Relaxed structures from a DFT study of La on Zr's site in HfZrO4 (Pc); polar orthorhombic phase, Hf and Zr in alternate (001) planes

They can include metastable forms, forms that only their symmetry keeps from distorting, and reference structures, such as a clean host or a free molecule. Many lattices were held, and may come from another functional. Learned potentials proposed many of the starting structures, and made any amorphous part.

A supercell with the defect (24 Hf, 1 La, 96 O and 23 Zr atoms, charge +1, net moment 2 μB), relaxed in HSE06:
144
Lattice="-5.2731 -10.1022 5.0861 -5.25 5.0511 -10.1482 5.2808 -5.0511 -10.1641" pbc="T T T"
Zr -0.12 -1.177 -17.76
O -1.391 -4.84 -16.486
O -1.379 0.194 -16.489
O -0.688 -2.182 -15.924
Hf -2.432 -6.239 -15.221
Hf 0.209 -3.845 -15.189
Hf -2.423 -1.177 -15.229
O -3.808 -5.236 -13.97
O -1.186 -4.861 -13.966
O -3.82 -0.177 -13.983
O -1.184 0.177 -13.973
O -4.543 -7.931 -13.421
O -1.92 -7.234 -13.431
O -4.542 -2.875 -13.406
O 0.728 -2.866 -13.41
O -1.927 -2.163 -13.396
Zr -2.767 -8.924 -12.673
Zr -5.4 -6.25 -12.692
Zr -0.152 -6.238 -12.674
Zr -2.767 -3.881 -12.691
Zr 2.51 -3.865 -12.674
Zr -0.134 -1.176 -12.69
Zr -2.778 1.204 -12.714
O -4.033 -5.222 -11.453
O -4.02 -10.283 -11.399
O -1.385 -9.925 -11.41
O 1.243 -5.245 -11.416
O -1.405 -4.873 -11.424
O 3.878 -4.864 -11.404
O -4.032 -0.18 -11.44
O -1.381 0.218 -11.432
O -3.346 -7.908 -10.866
O -5.98 -7.25 -10.865
O -0.721 -7.26 -10.876
O 1.929 -2.856 -10.873
O -6.012 -2.204 -10.935
O -0.737 -2.198 -10.886
O -3.343 2.19 -10.882
O -3.347 -2.875 -10.772
Hf -2.484 -1.119 -10.284
Hf 0.196 -8.92 -10.167
Hf -5.139 -3.914 -10.201
Hf 0.205 -3.885 -10.181
Hf -2.426 -11.269 -10.138
Hf -5.068 -8.924 -10.134
Hf -2.452 -6.231 -10.139
Hf 2.835 -6.229 -10.146
Hf -5.069 1.19 -10.143
O -3.947 -5.296 -8.959
O -1.1 -4.967 -8.959
O -3.81 -10.288 -8.879
O -1.173 -9.92 -8.889
O 1.479 -5.218 -8.896
O -6.517 -4.863 -8.886
O 4.095 -4.872 -8.889
O -3.842 -0.147 -8.913
O -6.48 0.197 -8.89
O -1.202 0.171 -8.86
O 0.712 -7.947 -8.36
O 0.644 -2.888 -8.35
O -4.881 -2.783 -8.415
O -7.117 -2.216 -8.357
O -1.897 -1.73 -8.372
O -1.89 -12.291 -8.347
O -4.566 -7.954 -8.31
O -7.182 -7.228 -8.347
O -1.941 -7.223 -8.332
O 3.348 -7.218 -8.332
O -4.552 2.176 -8.326
Zr -0.136 -11.282 -7.606
Zr -2.765 -8.923 -7.608
Zr 2.472 -8.901 -7.619
Zr -0.122 -6.26 -7.604
Zr -5.394 -6.227 -7.611
Zr -8.072 -3.969 -7.567
Zr 2.498 -3.884 -7.621
La -2.715 -3.754 -7.603
Zr -5.418 -1.037 -7.551
Zr -2.778 1.188 -7.578
Zr -0.015 -1.163 -7.542
O -4.028 -10.297 -6.319
O 1.237 -10.287 -6.341
O -1.398 -9.94 -6.338
O -4.065 -5.252 -6.278
O -9.292 -5.244 -6.309
O 1.272 -5.248 -6.347
O -1.295 -4.961 -6.277
O -6.671 -4.886 -6.312
O -4.012 -0.154 -6.312
O -1.35 0.211 -6.307
O -0.777 -2.254 -5.863
O -0.709 -12.304 -5.792
O -3.348 -7.922 -5.784
O 1.919 -7.907 -5.799
O -5.981 -7.258 -5.777
O -0.725 -7.305 -5.803
O -8.61 -2.864 -5.794
O 1.876 -2.827 -5.839
O -5.995 -2.17 -5.783
O -3.335 2.202 -5.777
O -3.422 -2.786 -5.566
Hf 0.19 -13.978 -5.062
Hf -2.435 -11.282 -5.071
Hf -5.039 -8.905 -5.09
Hf 0.193 -8.94 -5.069
Hf -2.447 -6.227 -5.071
Hf 0.192 -3.908 -5.089
Hf -7.699 -6.249 -5.044
Hf -5.103 -3.858 -5.024
Hf -2.423 -1.135 -5.023
O -3.81 -10.284 -3.789
O -1.19 -9.926 -3.81
O -9.085 -5.242 -3.79
O -3.835 -5.245 -3.786
O -6.472 -4.891 -3.785
O -1.214 -4.855 -3.804
O -3.827 -0.168 -3.791
O -1.179 0.199 -3.784
O -1.943 -12.285 -3.271
O -4.569 -7.95 -3.265
O -7.178 -7.26 -3.26
O -1.935 -7.224 -3.289
O 0.699 -2.874 -3.288
O -4.607 -2.911 -3.165
O -1.924 -2.146 -3.233
Zr -0.17 -6.234 -2.562
Zr -2.767 -8.898 -2.528
Zr -5.409 -6.238 -2.521
Zr -2.797 -3.85 -2.542
Zr -0.156 -1.195 -2.516
O -1.412 -9.932 -1.263
O -1.4 -4.846 -1.269
O -4.005 -10.251 -1.208
O -4.025 -5.234 -1.25
O -3.357 -7.881 -0.731
O -5.973 -7.229 -0.698
O -3.338 -2.867 -0.688
O -0.708 -2.18 -0.694
Hf -2.457 -6.183 -0.063
Hf -2.45 -11.29 0.013
Hf -5.078 -8.893 0.032
O -3.862 -10.317 1.289
O -3.811 -5.269 1.275
O -4.493 -7.91 1.82
